Relaxed crystal structures

PbMn2O6 (P-31m), relaxed in r2SCAN:
{"group": "P-31m", "cell": {"a": 4.92, "c": 4.591}, "sites": [["Pb", "1a", 0, 0, 0], ["Mn", "2d", "1/3", "2/3", 0.5], ["O", "6k", 0.3666, 0, 0.2747]]}
